Relaxed structures: Pnma SrNbO3(010) on Pnma SrRuO3(010)

1 cell of SrNbO3(010) on 1 of SrRuO3(010), with [100] along [100]; the film is strained by −2.0% and −2.5% in the plane and +1.8% along its normal. The learned potential PET-MAD placed the film on the substrate, for up to three pairs of terminations. DFT then relaxed up to 6 Å on each side of the interface, with the rest of the substrate held and the rest of the film rigid, and the same atoms of each slab alone.

The strained slab of Pnma SrNbO3(010) alone (6 Nb, 18 O and 6 Sr atoms), relaxed in r2SCAN+rVV10:
30
Lattice="5.5315 0 0 0 5.5681 0 0 0 24" pbc="T T F"
O 0.061 0.12 6.899
Sr 2.92 0.052 6.918
Sr 0.152 2.731 6.918
O 2.833 2.654 6.899
Nb 2.871 2.784 8.903
O 4.527 3.897 8.862
O 1.761 4.448 8.859
Nb 0.105 5.562 8.903
O 3.981 1.121 9.002
O 1.215 1.656 8.999
Sr 0.092 2.785 11.005
O 2.848 2.884 10.982
O 0.085 5.461 10.981
Sr 2.856 5.56 11.006
O 1.706 1.133 12.958
O 4.473 1.644 12.955
Nb 2.835 2.787 13.034
Nb 0.068 5.558 13.033
O 1.184 3.907 13.116
O 3.949 4.438 13.117
O 0.063 0.071 15.072
O 2.831 2.699 15.073
Sr 0.031 2.787 15.186
Sr 2.796 5.564 15.185
Nb 0.042 0.011 17.043
Nb 2.808 2.778 17.043
O 1.435 4.185 17.026
O 4.2 4.169 17.03
O 1.417 1.401 17.114
O 4.184 1.385 17.112

The interface (6 Nb, 36 O, 6 Ru and 12 Sr atoms), relaxed in r2SCAN+rVV10:
60
Lattice="5.5315 0 0 0 5.5681 0 0 0 35.84" pbc="T T F"
Sr 2.642 0.018 6.859
Sr 5.408 2.766 6.859
O 2.786 3.092 6.859
O 0.02 5.261 6.859
O 3.987 1.23 8.596
O 1.221 1.554 8.596
Ru 0 0 8.821
Ru 2.766 2.784 8.821
O 4.31 4.014 9.046
O 1.545 4.338 9.046
O 5.511 0.307 10.783
O 2.745 2.476 10.783
Sr 0.124 2.802 10.783
Sr 2.889 5.55 10.783
O 4.295 3.997 12.539
O 1.528 4.325 12.489
Ru 2.741 2.753 12.72
Ru 5.513 5.567 12.718
O 3.971 1.219 12.932
O 1.204 1.534 12.951
Sr 5.4 2.754 14.676
O 2.685 3.049 14.702
O 0.022 5.263 14.703
Sr 2.652 5.553 14.677
O 3.989 1.275 16.311
Ru 5.507 0.001 16.675
O 1.091 1.668 16.656
Ru 2.74 2.83 16.684
O 4.405 3.898 16.743
O 1.616 4.468 16.734
Nb 1.579 1.697 18.548
Nb 4.37 4.463 18.593
O 0.126 0.342 18.825
O 2.916 0.233 18.92
O 3.018 2.989 18.861
O 0.243 3.094 19.081
Sr 4.329 1.652 20.622
Sr 1.594 4.479 20.63
O 1.604 1.575 20.834
O 4.337 4.538 20.831
Nb 1.576 1.668 22.785
O 5.478 2.809 22.768
O 2.714 3.295 22.765
Nb 4.342 4.438 22.794
O 0.423 0.038 22.915
O 3.187 0.498 22.936
Sr 4.409 1.665 24.819
Sr 1.64 4.449 24.822
O 1.554 1.796 24.864
O 4.319 4.313 24.863
O 0.455 0.003 26.803
O 3.222 0.543 26.802
Nb 1.567 1.669 26.922
Nb 4.332 4.446 26.922
O 5.448 2.789 27.002
O 2.679 3.326 27.006
Sr 4.261 1.618 28.874
Sr 1.491 4.499 28.877
O 1.597 1.501 28.955
O 4.366 4.597 28.955

The interface (6 Nb, 36 O, 6 Ru and 12 Sr atoms), relaxed in r2SCAN+rVV10:
60
Lattice="5.5315 0 0 0 5.5681 0 0 0 35.84" pbc="T T F"
O 4.31 4.014 6.797
O 1.545 4.338 6.797
Ru 0 0 7.023
Ru 2.766 2.784 7.023
O 3.987 1.23 7.248
O 1.221 1.554 7.248
Sr 2.642 0.018 8.985
Sr 5.408 2.766 8.985
O 2.786 3.092 8.985
O 0.02 5.261 8.985
O 3.987 1.23 10.722
O 1.221 1.554 10.722
Ru 0 0 10.947
Ru 2.766 2.784 10.947
O 4.31 4.014 11.172
O 1.545 4.338 11.172
O 5.518 0.344 12.9
O 2.752 2.438 12.9
Sr 0.122 2.801 12.861
Sr 2.888 5.549 12.862
O 4.311 4.024 14.694
O 1.545 4.326 14.695
Ru 2.773 2.783 14.833
Ru 0.007 5.567 14.833
O 4.043 1.273 15.124
O 1.277 1.508 15.125
Sr 5.447 2.788 16.611
Sr 2.682 5.561 16.611
O 2.768 2.984 16.918
O 0.002 5.364 16.918
O 3.912 1.183 18.774
O 1.146 1.596 18.773
Nb 2.737 2.787 18.819
Nb 5.503 5.56 18.819
O 4.313 3.98 19.06
O 1.547 4.366 19.06
Sr 2.815 0.002 20.87
O 5.491 0.163 20.885
O 2.725 2.615 20.885
Sr 0.049 2.776 20.869
O 4.36 3.945 22.836
O 1.595 4.4 22.836
Nb 2.748 2.78 22.942
Nb 5.514 5.565 22.942
O 3.904 1.162 23.042
O 1.138 1.615 23.042
Sr 5.441 2.782 24.948
O 2.763 2.913 24.994
O 5.53 5.431 24.993
Sr 2.677 5.566 24.951
O 3.862 1.121 26.932
O 1.095 1.661 26.932
Nb 2.751 2.787 27.052
O 4.402 3.907 27.131
O 1.639 4.444 27.135
Nb 5.517 5.563 27.052
Sr 2.826 0.048 29.007
Sr 0.057 2.736 29.004
O 5.483 0.147 29.085
O 2.721 2.619 29.085

The strained slab of Pnma SrNbO3(010) alone (6 Nb, 18 O and 6 Sr atoms), relaxed in r2SCAN+rVV10:
30
Lattice="5.5315 0 0 0 5.5681 0 0 0 24" pbc="T T F"
O 0.151 0.263 6.872
O 2.918 0.254 6.873
Nb 1.537 1.641 6.97
O 0.158 3.043 6.974
O 2.925 3.04 6.972
Nb 4.303 4.444 6.97
Sr 4.296 1.65 8.797
Sr 1.53 4.433 8.797
O 1.555 1.562 8.929
O 4.32 4.522 8.929
O 5.452 2.794 10.879
O 2.686 3.291 10.88
O 0.412 0.018 11.033
O 3.178 0.499 11.033
Nb 1.555 1.655 10.966
Nb 4.32 4.429 10.966
Sr 4.388 1.652 12.974
O 1.534 1.783 13.02
O 4.299 4.3 13.019
Sr 1.62 4.436 12.977
O 3.202 0.531 14.958
O 0.435 5.559 14.959
Nb 1.547 1.657 15.078
Nb 4.312 4.433 15.078
O 5.427 2.777 15.158
O 2.659 3.314 15.162
Sr 4.24 1.606 17.03
Sr 1.471 4.486 17.033
O 1.576 1.489 17.111
O 4.346 4.585 17.111
